Relaxed structures from a DFT study of one triplet O2 molecule in hydrogenated amorphous silicon carbide (SiC:H) with 42% H (modelled as Si40C44H60)

They can include metastable forms, forms that only their symmetry keeps from distorting, and reference structures, such as a clean host or a free molecule. Many lattices were held, and may come from another functional. Learned potentials proposed many of the starting structures, and made any amorphous part.

A cell of the film with one added O2 (44 C, 60 H, 2 O and 40 Si atoms, net moment 2 μB), relaxed in r2SCAN+rVV10:
146
Lattice="10.943 0.0954 0.0464 0.0958 11.2304 -0.11 0.0471 -0.1086 11.5707" pbc="T T T"
H 4.727 2.083 0.001
Si 9.615 3.118 0.026
Si 8.381 5.746 0.041
H 0.738 7.321 0.022
H 7.901 10.894 -0.011
C 7.879 3.952 0.058
H 7.134 7.873 0.077
H 3.068 1.061 0.171
C 6.865 6.819 0.211
H 5.608 10.999 0.238
Si 4.017 4.332 0.376
H 10.086 9.679 0.368
C 10.864 10.428 0.549
Si 1.588 9.51 0.7
Si 3.063 6.861 0.843
C 1.388 7.663 0.832
H 2.778 3.821 1.037
H 10.588 5.939 1.083
C 4.481 8.05 1.162
C 7.005 1.784 1.499
C 9.57 5.907 1.486
H 10.598 10.98 1.461
H 6.064 1.23 1.62
Si 6.918 3.7 1.678
C 5.336 4.805 1.669
Si 5.819 6.732 1.729
O 8.059 9.318 1.681
H 0.344 2.861 1.79
C 10.188 2.969 1.81
H 0.907 7.384 1.772
H 2.989 5.924 2
H 9.404 6.872 1.965
H 2.903 11.173 1.956
C 2.509 10.173 2.181
H 7.625 1.432 2.337
H 9.845 2.061 2.323
O 7.621 10.151 2.474
H 4.855 4.51 2.61
Si 3.864 8.978 2.645
Si 9.55 4.499 2.722
H 10.239 8.492 2.753
H 7.675 7.569 3.046
H 1.843 10.289 3.045
C 7.782 4.213 3.304
H 4.673 1.071 3.388
C 6.705 7.17 3.38
H 3.158 7.859 3.371
H 9.348 0.144 3.838
C 10.436 8.174 3.78
H 7.82 3.307 3.937
H 10.482 4.785 3.852
H 10.239 7.107 3.881
H 0.57 8.223 3.914
C 4.993 9.656 3.921
H 4.619 5.562 4
H 0.176 10.853 3.982
H 2.162 1.405 4.129
H 5.32 2.736 4.316
H 7.551 0.479 4.438
Si 7.01 5.622 4.364
Si 5.111 0.197 4.505
C 10.128 11.002 4.497
Si 6.216 8.492 4.684
C 5.187 5.349 4.915
Si 9.616 9.287 5.016
H 2.656 3.676 5.08
C 6.788 0.618 5.21
H 9.243 5.787 5.228
H 2.472 9.018 5.302
H 2.912 6.636 5.384
H 6.821 1.671 5.494
Si 4.971 3.603 5.46
C 7.784 9.12 5.51
Si 3.88 9.487 5.465
Si 2.509 1.383 5.581
H 9.83 2.275 5.609
H 0.993 5.761 5.85
C 8.291 5.942 5.755
C 3.843 0.12 5.912
C 3.135 3.165 5.946
Si 10.159 0.901 6.082
H 0.287 4.168 6.09
Si 4.219 6.463 6.085
H 1.326 10.824 6.107
C 5.008 8.141 6.231
C 1.052 0.647 6.517
Si 7.419 10.733 6.52
C 0.814 4.983 6.602
Si 8.417 7.709 6.634
H 0.109 8.001 6.723
C 10.111 8.652 6.723
C 6.261 3.65 6.823
Si 7.935 4.546 7.052
H 6.493 2.649 7.195
Si 2.418 4.314 7.318
H 9.996 3.079 7.394
H 0.142 5.384 7.368
C 8.955 0.276 7.456
H 5.308 1.615 7.514
Si 4.528 0.386 7.599
C 3.811 5.553 7.678
C 5.984 10.383 7.823
C 9.107 3.289 7.995
H 1.373 7.095 8
Si 5.74 8.482 7.954
H 2.815 9.418 8.046
Si 9.933 9.978 8.1
Si 5.128 4.296 8.188
Si 1.378 0.636 8.346
C 7.469 7.754 8.261
H 0.536 1.75 8.82
H 9.511 3.9 8.81
Si 7.728 5.957 8.81
C 3.226 0.854 8.935
Si 8.683 1.621 8.852
C 1.685 7.308 9.027
C 0.524 10.417 9.018
C 2.153 3.677 9.078
Si 3.408 6.562 9.23
Si 1.888 9.153 9.214
Si 3.74 2.697 9.343
H 1.226 3.148 9.271
Si 8.198 9.144 9.418
C 6.277 4.924 9.496
C 4.851 7.764 9.495
Si 6.561 10.896 9.512
H 2.111 4.579 9.698
H 10.009 5.343 9.737
H 0.954 6.838 9.69
C 7.037 1.488 9.776
H 9.625 7.047 9.942
C 9.202 6.04 9.968
Si 6.539 3.272 10.401
Si 5.572 6.295 10.505
Si 3.467 0.034 10.637
C 9.544 1.428 10.613
H 8.645 8.64 10.738
Si 10.945 0.234 10.78
C 2.735 9.605 10.781
C 5.29 10.552 10.831
C 4.772 2.866 10.938
H 1.216 0.969 10.988
H 10.647 3.939 10.986
C 3.784 5.785 10.955
Si 4.476 8.864 11.005
Si 7.878 1.01 11.432

A cell of the film with one added O2 (44 C, 60 H, 2 O and 40 Si atoms, net moment 2 μB), relaxed in r2SCAN+rVV10:
146
Lattice="10.943 0.0954 0.0464 0.0958 11.2304 -0.11 0.0471 -0.1086 11.5707" pbc="T T T"
H 4.72 2.098 0.006
Si 9.598 3.096 0.046
H 0.739 7.305 0.019
C 7.871 3.943 0.069
Si 8.387 5.733 0.054
H 7.166 7.883 0.107
H 7.898 10.864 0.088
H 3.065 1.068 0.166
C 6.882 6.826 0.214
H 5.603 11.005 0.226
Si 4.013 4.355 0.35
H 10.068 9.669 0.402
C 10.857 10.413 0.558
Si 1.587 9.5 0.695
Si 3.087 6.884 0.797
C 1.397 7.652 0.82
H 2.752 3.856 0.976
H 10.593 5.894 1.124
C 4.495 8.072 1.137
C 6.97 1.774 1.5
C 9.569 5.875 1.513
H 10.614 10.982 1.465
H 6.02 1.23 1.592
Si 6.887 3.69 1.676
C 5.32 4.814 1.655
Si 5.816 6.74 1.716
H 0.306 2.822 1.829
C 10.15 2.937 1.838
H 0.936 7.363 1.768
H 3.076 5.947 1.934
H 9.409 6.84 1.992
H 2.891 11.17 1.951
C 2.507 10.166 2.176
H 7.566 1.401 2.349
H 9.797 2.028 2.341
H 4.83 4.522 2.593
Si 3.877 8.983 2.628
Si 9.497 4.463 2.745
H 10.181 8.497 2.732
H 7.66 7.618 3.012
H 1.844 10.275 3.043
O 1.918 4.205 3.301
C 7.729 4.2 3.303
H 4.658 1.086 3.39
C 6.704 7.188 3.361
H 3.188 7.85 3.35
O 1.628 5.381 3.513
H 9.34 0.15 3.831
C 10.416 8.186 3.754
H 7.757 3.301 3.946
H 10.342 4.724 3.935
H 10.229 7.118 3.868
H 0.554 8.244 3.85
C 5.001 9.669 3.904
H 4.606 5.555 3.993
H 0.171 10.866 3.972
H 2.174 1.432 4.144
H 5.305 2.736 4.326
H 7.535 0.425 4.401
Si 6.999 5.633 4.352
Si 5.106 0.207 4.498
C 10.124 11.011 4.49
Si 6.219 8.504 4.671
C 5.178 5.353 4.909
Si 9.616 9.295 5.006
H 2.672 3.657 5.139
C 6.794 0.615 5.185
H 9.234 5.796 5.213
H 2.482 9.017 5.277
H 6.863 1.675 5.438
H 2.906 6.652 5.4
Si 3.888 9.49 5.449
Si 4.975 3.606 5.473
C 7.786 9.127 5.499
Si 2.516 1.385 5.597
H 9.833 2.286 5.612
C 8.283 5.947 5.745
C 3.846 0.117 5.909
H 0.981 5.817 5.942
C 3.155 3.151 5.997
Si 10.158 0.909 6.078
H 0.31 4.197 6.068
Si 4.221 6.471 6.082
H 1.323 10.825 6.11
C 5.016 8.147 6.219
C 1.05 0.648 6.518
Si 7.422 10.74 6.509
C 0.819 4.987 6.636
Si 8.42 7.714 6.623
H 0.114 8.007 6.711
C 10.115 8.656 6.711
C 6.274 3.655 6.823
Si 7.946 4.55 7.051
H 6.506 2.65 7.188
Si 2.428 4.316 7.342
H 10.007 3.08 7.416
H 0.136 5.322 7.424
C 8.955 0.28 7.451
H 5.31 1.619 7.508
Si 4.53 0.389 7.595
C 3.825 5.558 7.675
C 5.992 10.389 7.812
Si 5.752 8.49 7.94
C 9.11 3.288 8.007
H 1.384 7.103 7.987
H 2.816 9.432 8.039
Si 9.934 9.981 8.092
Si 5.142 4.301 8.189
Si 1.375 0.642 8.347
C 7.48 7.758 8.255
H 0.537 1.758 8.825
H 9.505 3.899 8.827
Si 7.749 5.961 8.812
C 3.226 0.861 8.929
Si 8.683 1.616 8.86
C 1.699 7.315 9.013
C 0.522 10.419 9.015
C 2.163 3.687 9.101
Si 3.426 6.578 9.212
Si 1.891 9.159 9.206
Si 3.747 2.701 9.343
H 1.236 3.155 9.291
Si 8.204 9.15 9.414
C 6.295 4.928 9.494
C 4.866 7.78 9.48
Si 6.56 10.902 9.502
H 2.125 4.584 9.727
H 10.027 5.347 9.75
H 0.973 6.838 9.677
C 7.038 1.481 9.786
C 9.215 6.037 9.986
H 9.633 7.047 9.973
Si 6.544 3.272 10.404
Si 5.595 6.313 10.49
Si 3.463 0.042 10.63
C 9.531 1.406 10.629
H 8.646 8.648 10.738
Si 10.936 0.218 10.786
C 2.734 9.61 10.775
C 5.286 10.566 10.817
C 4.774 2.873 10.934
C 3.806 5.803 10.923
H 1.206 0.954 11.002
H 10.64 3.912 11.014
Si 4.484 8.879 10.988
Si 7.866 0.978 11.451

A cell of the film with one added O2 (44 C, 60 H, 2 O and 40 Si atoms, net moment 2 μB), relaxed in r2SCAN+rVV10:
146
Lattice="10.943 0.0954 0.0464 0.0958 11.2304 -0.11 0.0471 -0.1086 11.5707" pbc="T T T"
Si 9.641 3.032 0.026
C 7.914 3.879 0.048
Si 8.43 5.67 0.034
H 0.782 7.24 0
H 3.108 1.004 0.147
H 7.209 7.819 0.087
H 7.942 10.8 0.069
C 6.925 6.762 0.194
H 5.648 10.94 0.206
Si 4.057 4.292 0.328
H 10.111 9.606 0.383
C 10.901 10.349 0.539
Si 1.63 9.436 0.676
Si 3.13 6.82 0.778
C 1.44 7.588 0.801
H 2.796 3.793 0.951
H 10.635 5.833 1.104
C 4.538 8.008 1.117
H 10.659 10.919 1.446
C 7.013 1.71 1.48
C 9.611 5.812 1.493
H 6.06 1.169 1.569
C 5.364 4.75 1.635
Si 6.931 3.626 1.656
Si 5.859 6.676 1.696
H 0.98 7.299 1.749
H 0.347 2.753 1.807
C 10.192 2.872 1.817
H 3.117 5.883 1.916
H 2.935 11.106 1.931
H 9.448 6.777 1.972
C 2.551 10.102 2.156
H 7.605 1.335 2.331
H 9.837 1.965 2.322
H 4.873 4.458 2.572
Si 3.92 8.919 2.609
Si 9.542 4.399 2.725
H 10.233 8.429 2.714
H 7.704 7.554 2.992
H 1.888 10.21 3.023
O 2 4.057 3.234
C 7.774 4.137 3.284
C 6.748 7.124 3.341
H 3.233 7.785 3.332
H 4.7 1.024 3.372
O 1.697 5.227 3.47
C 10.464 8.12 3.738
H 9.385 0.085 3.812
H 0.602 8.178 3.837
H 7.802 3.238 3.926
H 10.391 4.66 3.912
H 10.279 7.051 3.851
C 5.046 9.605 3.884
H 4.649 5.491 3.973
H 0.216 10.802 3.953
H 2.217 1.362 4.126
H 5.35 2.672 4.307
Si 7.043 5.569 4.332
H 7.58 0.362 4.382
Si 5.151 0.144 4.479
C 10.169 10.946 4.47
Si 6.263 8.44 4.651
C 5.222 5.289 4.889
Si 9.661 9.229 4.986
H 2.713 3.592 5.121
C 6.839 0.551 5.166
H 9.277 5.731 5.192
H 2.526 8.955 5.256
H 6.907 1.611 5.42
H 2.949 6.587 5.378
Si 3.932 9.427 5.429
Si 5.018 3.542 5.452
C 7.831 9.063 5.479
Si 2.56 1.319 5.578
H 9.879 2.221 5.594
C 8.327 5.883 5.726
C 3.891 0.053 5.891
H 1.025 5.732 5.9
C 3.198 3.087 5.978
Si 10.203 0.844 6.059
H 0.345 4.12 6.07
Si 4.264 6.406 6.061
H 1.368 10.759 6.091
C 5.06 8.082 6.199
C 1.095 0.582 6.5
Si 7.466 10.676 6.489
C 0.862 4.92 6.616
Si 8.463 7.65 6.603
H 0.157 7.942 6.692
C 10.159 8.591 6.692
C 6.317 3.591 6.803
Si 7.989 4.486 7.03
H 6.549 2.586 7.167
Si 2.472 4.252 7.323
C 8.999 0.215 7.431
H 10.051 3.016 7.399
H 0.185 5.277 7.4
H 5.355 1.554 7.49
Si 4.575 0.324 7.576
C 3.869 5.494 7.655
C 6.036 10.324 7.792
Si 5.796 8.426 7.92
C 9.152 3.223 7.988
H 1.429 7.04 7.966
H 2.859 9.368 8.019
Si 9.978 9.916 8.072
Si 5.185 4.237 8.169
C 7.524 7.693 8.236
Si 1.419 0.577 8.328
Si 8.727 1.551 8.841
H 0.582 1.694 8.805
H 9.545 3.835 8.809
Si 7.793 5.897 8.791
C 3.27 0.796 8.91
C 1.743 7.251 8.993
C 0.566 10.355 8.996
C 2.206 3.623 9.082
Si 3.47 6.515 9.192
Si 1.934 9.096 9.187
Si 3.79 2.637 9.322
H 1.28 3.092 9.272
Si 8.247 9.084 9.394
C 6.338 4.864 9.474
C 4.91 7.717 9.459
Si 6.604 10.836 9.482
H 2.17 4.52 9.708
H 10.07 5.281 9.73
H 1.016 6.774 9.656
C 7.082 1.416 9.766
C 9.258 5.972 9.965
H 9.677 6.982 9.951
Si 6.587 3.208 10.384
Si 5.638 6.249 10.47
Si 3.507 -0.023 10.611
C 9.574 1.342 10.609
H 8.69 8.583 10.718
Si 10.98 0.154 10.767
C 2.778 9.545 10.756
C 5.33 10.502 10.798
C 4.818 2.809 10.914
C 3.85 5.74 10.902
H 1.249 0.89 10.983
H 10.683 3.847 10.994
Si 4.528 8.815 10.969
Si 7.909 0.913 11.432
H 4.81 1.926 11.558

A cell of the film with one added O2 (44 C, 60 H, 2 O and 40 Si atoms, net moment 2 μB), relaxed in r2SCAN+rVV10:
146
Lattice="10.943 0.0954 0.0464 0.0958 11.2304 -0.11 0.0471 -0.1086 11.5707" pbc="T T T"
Si 9.581 3.141 0.022
Si 8.344 5.768 0.044
H 0.696 7.341 0.013
H 7.876 10.915 -0.035
C 7.844 3.973 0.057
H 7.105 7.9 0.095
H 3.03 1.084 0.165
C 6.831 6.844 0.216
H 5.56 11.037 0.225
Si 3.982 4.352 0.372
H 10.031 9.708 0.395
C 10.821 10.451 0.553
Si 1.546 9.529 0.697
Si 3.022 6.88 0.836
C 1.346 7.682 0.823
H 2.741 3.841 1.031
H 10.552 5.961 1.085
C 4.437 8.068 1.161
C 6.969 1.798 1.494
C 9.535 5.927 1.488
H 10.576 11.019 1.46
H 6.02 1.253 1.598
Si 6.884 3.715 1.677
C 5.3 4.822 1.668
Si 5.779 6.751 1.729
H 0.308 2.876 1.787
C 10.152 2.987 1.805
H 0.866 7.401 1.763
O 6.989 9.815 1.808
H 2.946 5.942 1.993
H 9.369 6.89 1.972
H 2.863 11.189 1.951
C 2.467 10.191 2.179
H 7.578 1.427 2.333
H 9.806 2.079 2.316
O 8.12 9.861 2.291
H 4.817 4.526 2.607
Si 3.818 8.993 2.644
Si 9.516 4.516 2.72
H 10.229 8.495 2.764
H 7.636 7.606 3.036
H 1.8 10.31 3.041
C 7.749 4.23 3.302
H 4.629 1.087 3.382
C 6.672 7.193 3.374
H 3.111 7.876 3.37
H 9.321 0.165 3.838
C 10.418 8.183 3.793
H 7.786 3.326 3.937
H 10.448 4.799 3.851
H 10.218 7.116 3.897
H 0.55 8.23 3.936
C 4.949 9.671 3.921
H 4.587 5.582 3.996
H 0.146 10.869 3.986
H 2.123 1.428 4.127
H 5.288 2.754 4.315
H 7.501 0.428 4.401
Si 6.98 5.644 4.359
Si 5.067 0.214 4.499
C 10.097 11.019 4.498
Si 6.178 8.51 4.684
C 5.157 5.369 4.911
Si 9.584 9.303 5.014
H 2.625 3.698 5.076
C 6.757 0.621 5.183
H 9.212 5.809 5.23
H 2.432 9.035 5.308
H 6.825 1.683 5.429
H 2.88 6.653 5.379
Si 4.94 3.623 5.458
C 7.749 9.138 5.505
Si 3.841 9.505 5.467
Si 2.472 1.405 5.579
H 9.792 2.294 5.605
H 0.96 5.782 5.844
C 8.257 5.963 5.754
C 3.803 0.139 5.907
C 3.103 3.187 5.942
Si 10.123 0.921 6.079
H 0.255 4.189 6.086
Si 4.186 6.482 6.082
H 1.291 10.848 6.107
C 4.973 8.161 6.23
C 1.016 0.671 6.517
Si 7.383 10.753 6.511
C 0.782 5.005 6.597
Si 8.381 7.73 6.633
C 10.073 8.672 6.726
C 6.229 3.669 6.82
H 11.014 8.117 6.774
Si 7.901 4.568 7.051
H 6.464 2.665 7.186
Si 2.385 4.335 7.313
H 9.965 3.104 7.392
H 0.11 5.406 7.363
C 8.918 0.297 7.452
H 5.27 1.638 7.504
Si 4.49 0.408 7.594
C 3.779 5.573 7.675
C 5.948 10.406 7.815
C 9.074 3.313 7.992
H 1.343 7.116 7.993
Si 5.705 8.505 7.952
H 2.779 9.441 8.044
Si 9.894 9.999 8.1
Si 5.096 4.316 8.186
Si 1.341 0.659 8.344
C 7.432 7.777 8.261
Si 8.648 1.645 8.847
H 0.5 1.771 8.822
H 9.476 3.923 8.809
Si 7.694 5.98 8.809
C 3.188 0.876 8.929
C 1.652 7.328 9.021
C 0.487 10.438 9.014
C 2.119 3.699 9.073
Si 3.375 6.583 9.226
Si 1.851 9.173 9.211
Si 3.705 2.719 9.339
H 1.192 3.169 9.265
Si 8.158 9.168 9.419
C 6.242 4.948 9.495
C 4.815 7.788 9.493
Si 6.523 10.921 9.505
H 2.076 4.601 9.693
H 9.976 5.373 9.739
H 0.919 6.857 9.68
C 7.002 1.513 9.77
H 9.584 7.075 9.948
C 9.165 6.066 9.971
Si 6.504 3.295 10.398
Si 5.539 6.321 10.505
Si 3.425 0.056 10.63
C 9.51 1.452 10.606
Si 10.905 0.251 10.778
H 8.59 8.674 10.75
C 2.694 9.628 10.779
C 5.248 10.578 10.822
C 4.737 2.886 10.934
H 1.178 0.982 10.991
H 10.611 3.964 10.983
C 3.75 5.806 10.952
Si 4.437 8.888 11.004
Si 7.845 1.032 11.422
H 4.738 1.995 11.566

A cell of the film with one added O2 (44 C, 60 H, 2 O and 40 Si atoms, net moment 2 μB), relaxed in r2SCAN+rVV10:
146
Lattice="11.4474 0.0899 0.2457 0.0923 10.924 -0.1013 0.2457 -0.1011 11.2469" pbc="T T T"
C 1.938 2.467 0.179
Si 3.074 0.951 0.261
H 6.294 9.399 0.352
H 2.829 9.464 0.378
C 2.171 10.345 0.417
C 3.389 5.401 0.479
H 5.392 0.517 0.975
C 10.599 2.044 1.047
H 7.359 2.73 1.041
C 9.495 5.035 0.998
Si 5.16 5.869 0.96
C 8.627 8.071 0.962
Si 10.484 8.655 0.973
H 10.5 5.43 1.198
H 4.888 7.295 1.211
H 11.3 7.48 1.387
Si 9.554 0.538 1.522
C 4.507 0.922 1.483
H 2.9 5.393 1.467
Si 0.755 2.478 1.693
H 5.351 3.671 1.792
H 4.779 1.889 1.911
H 9.038 4.842 1.982
Si 1.228 10.345 2.022
H 7.089 9.985 2.138
C 10.807 10.1 2.146
H 4.288 0.242 2.315
H 0.706 3.815 2.346
C 5.583 4.612 2.316
H 2.031 8.045 2.276
H 7.254 1.058 2.368
H 6.67 4.585 2.472
H 5.448 8.114 2.616
Si 7.714 8.748 2.639
C 8.255 1.133 2.808
H 6.453 6.701 2.794
C 1.328 1.136 2.869
H 8.478 2.201 2.91
C 2.142 8.947 2.895
H 3.209 9.206 2.88
H 2.386 1.339 3.082
C 6.271 7.697 3.198
H 10.715 7.887 3.51
H 8.612 6.179 3.615
H 3.349 5.122 3.73
H 0.82 1.212 3.834
Si 10.443 9.305 3.828
H 1.891 8.682 3.919
H 4.403 2.037 3.959
H 7.875 3.539 4.041
Si 4.708 4.547 3.972
H 10.588 4.374 4.11
H 0.785 6.855 4.051
C 8.645 9.387 4.178
Si 8.271 0.424 4.561
H 10.554 1.497 4.57
H 5.179 9.845 4.594
C 4.563 2.808 4.718
C 8.737 6.266 4.704
Si 5.565 7.383 4.913
C 0.408 6.522 5.017
H 4.155 7.872 4.995
O 3.053 0.034 5.101
C 7.7 3.516 5.123
H 0.865 9.938 5.082
Si 10.435 5.437 5.156
C 5.581 5.576 5.267
C 9.827 1.365 5.376
H 1.943 2.292 5.412
H 1.195 5.95 5.51
Si 8.426 7.961 5.459
C 11.304 9.657 5.499
Si 7.402 5.279 5.583
Si 6.156 2.525 5.653
C 6.745 0.733 5.767
H 2.697 5.211 5.777
Si 5.901 9.985 5.891
O 2.623 10.292 5.893
Si 3.188 2.78 6.059
Si 9.208 3.012 6.114
C 6.681 8.213 6.154
H 8.205 9.961 6.268
Si 11.345 8.008 6.431
Si 10.301 0.022 6.618
C 3.073 4.561 6.567
C 10.261 4.553 6.811
Si 4.831 5.006 6.917
C 9.576 7.732 6.967
C 8.737 10.399 7.098
H 0.858 2.758 7.307
C 5.76 3.379 7.336
H 4.307 8.926 7.354
C 4.87 9.862 7.425
Si 7.545 0.916 7.476
H 2.468 4.697 7.463
C 7.623 5.665 7.464
H 1.678 6.902 7.492
H 4.153 10.656 7.59
C 8.484 2.521 7.685
C 0.955 7.696 7.717
H 2.904 0.925 7.816
C 3.409 1.891 7.757
Si 9.376 6.038 7.782
Si 6.599 7.26 7.852
H 1.553 8.595 7.918
H 4.036 7.058 8.027
Si 11.459 3.914 8.132
H 0.415 0.631 8.235
Si 7.316 3.941 8.152
C 4.93 6.434 8.157
Si 8.894 8.972 8.198
H 0.843 4.964 8.32
C 10.826 0.397 8.374
H 2.758 2.545 8.363
Si 5.096 2.188 8.633
Si 9.7 1.834 8.891
C 6.468 0.797 9.016
Si 5.926 9.941 8.967
H 2.093 10.112 8.957
C 7.299 8.59 9.125
H 4.871 6.037 9.179
H 2.695 4.231 9.475
C 9.926 6.318 9.633
Si 11.583 7.392 9.624
Si 10.209 10.08 9.64
C 10.852 3.032 9.756
H 10.42 5.362 9.878
H 3.873 0.708 10.139
H 1.103 6.455 10.14
H 5.014 9.663 10.105
H 6.621 6.362 10.212
Si 1.306 10.257 10.213
Si 7.973 1.159 10.254
C 5.044 3.092 10.296
Si 6.795 3.94 10.376
Si 0.569 1.724 10.52
C 11.426 9.023 10.537
Si 3.322 3.757 10.737
H 5.239 2.283 11.013
C 6.92 5.702 11.039
Si 7.875 9.069 10.998
C 8.954 10.665 11.02
H 3.178 6.144 11.191
C 7.967 2.754 11.257
Si 8.777 6.267 11.32
Si 9.82 3.269 11.398

A cell of the film with one added O2 (44 C, 60 H, 2 O and 40 Si atoms, net moment 2 μB), relaxed in r2SCAN+rVV10:
146
Lattice="11.4474 0.0899 0.2457 0.0923 10.924 -0.1013 0.2457 -0.1011 11.2469" pbc="T T T"
C 1.914 2.471 0.147
Si 3.053 0.968 0.241
H 2.77 6.122 0.322
H 6.275 9.363 0.373
H 2.82 9.515 0.446
C 2.148 10.378 0.432
C 3.371 5.261 0.627
H 5.398 0.61 0.943
C 10.584 2.054 1.042
H 7.352 2.74 1.026
C 9.477 5.043 0.99
Si 5.146 5.796 1.014
C 8.63 8.076 0.96
Si 10.485 8.663 0.985
H 10.482 5.445 1.181
H 4.829 7.175 1.384
H 11.304 7.494 1.41
Si 9.544 0.548 1.525
C 4.491 0.953 1.458
H 3.013 5.017 1.639
Si 0.747 2.504 1.673
H 5.494 3.588 1.804
H 4.708 1.917 1.92
H 9.032 4.846 1.978
Si 1.219 10.389 2.037
H 7.128 10 2.141
C 10.806 10.117 2.154
H 4.301 0.235 2.264
H 0.696 3.854 2.298
C 5.661 4.541 2.326
H 2.095 8.107 2.337
H 7.25 1.077 2.381
H 6.743 4.585 2.505
H 5.489 8.156 2.596
Si 7.748 8.758 2.639
C 8.254 1.141 2.814
H 6.476 6.73 2.757
C 1.319 1.181 2.874
H 8.485 2.208 2.92
C 2.171 9.028 2.931
H 3.228 9.327 2.907
H 2.379 1.369 3.095
C 6.298 7.718 3.184
H 10.773 7.913 3.535
H 8.63 6.193 3.605
H 3.392 5.069 3.689
H 0.804 1.272 3.833
H 4.452 1.983 3.944
Si 10.487 9.328 3.85
H 7.896 3.532 4.032
Si 4.745 4.493 3.951
H 1.936 8.78 3.963
H 10.609 4.391 4.106
H 0.821 6.869 4.08
C 8.681 9.393 4.185
Si 8.279 0.42 4.563
H 10.559 1.489 4.574
H 5.038 9.913 4.628
C 4.584 2.76 4.704
C 8.746 6.275 4.695
Si 5.564 7.366 4.879
H 4.149 7.84 4.944
C 0.421 6.533 5.035
C 7.716 3.511 5.112
Si 10.447 5.451 5.154
C 5.595 5.556 5.227
H 0.941 9.966 5.175
C 9.832 1.364 5.382
H 1.996 2.124 5.405
H 1.197 5.963 5.548
Si 8.423 7.971 5.452
C 11.362 9.681 5.533
Si 6.176 2.51 5.641
Si 7.412 5.275 5.562
H 2.69 5.13 5.693
C 6.746 0.719 5.759
Si 5.845 9.998 5.883
Si 3.207 2.71 6.037
Si 9.219 3.015 6.111
C 6.658 8.224 6.125
H 8.195 9.96 6.272
Si 11.345 8.016 6.447
C 3.068 4.503 6.502
Si 10.308 0.026 6.629
C 10.264 4.562 6.806
Si 4.829 4.973 6.859
C 9.568 7.741 6.963
C 8.74 10.397 7.095
H 0.851 2.756 7.297
C 5.765 3.369 7.312
H 2.458 4.661 7.391
C 7.619 5.669 7.441
H 4.31 8.889 7.355
C 4.822 9.854 7.429
Si 7.553 0.919 7.461
H 1.67 6.908 7.523
H 4.055 10.608 7.562
C 8.486 2.527 7.676
C 0.934 7.692 7.741
H 2.901 0.918 7.842
C 3.42 1.873 7.754
Si 9.366 6.044 7.772
Si 6.579 7.256 7.822
H 4.03 7.009 7.925
H 1.517 8.6 7.947
Si 7.311 3.948 8.135
Si 11.459 3.917 8.127
C 4.922 6.394 8.082
Si 8.878 8.972 8.2
H 0.404 0.626 8.251
H 2.774 2.555 8.336
H 0.854 4.96 8.316
C 10.814 0.398 8.388
Si 5.102 2.187 8.615
Si 9.693 1.841 8.889
C 6.476 0.815 8.988
Si 5.919 9.977 8.95
H 2.062 10.144 8.957
H 4.837 5.998 9.101
C 7.267 8.596 9.11
H 2.706 4.308 9.49
C 9.889 6.319 9.626
Si 11.547 7.382 9.638
Si 10.192 10.079 9.649
C 10.844 3.04 9.749
O 3.081 7.89 9.801
H 10.382 5.362 9.87
H 3.844 0.715 10.119
H 5.073 9.813 10.145
Si 7.965 1.167 10.244
H 1.026 6.415 10.168
H 6.559 6.382 10.236
Si 1.29 10.252 10.225
C 5.035 3.093 10.272
Si 6.779 3.954 10.36
Si 0.548 1.726 10.513
O 4.061 7.847 10.544
C 11.411 9.021 10.545
Si 3.313 3.749 10.728
H 5.235 2.29 10.993
C 6.881 5.713 11.047
Si 7.856 9.068 11.002
C 8.932 10.67 11.023
C 7.955 2.766 11.241
Si 8.75 6.272 11.318
Si 9.807 3.278 11.389
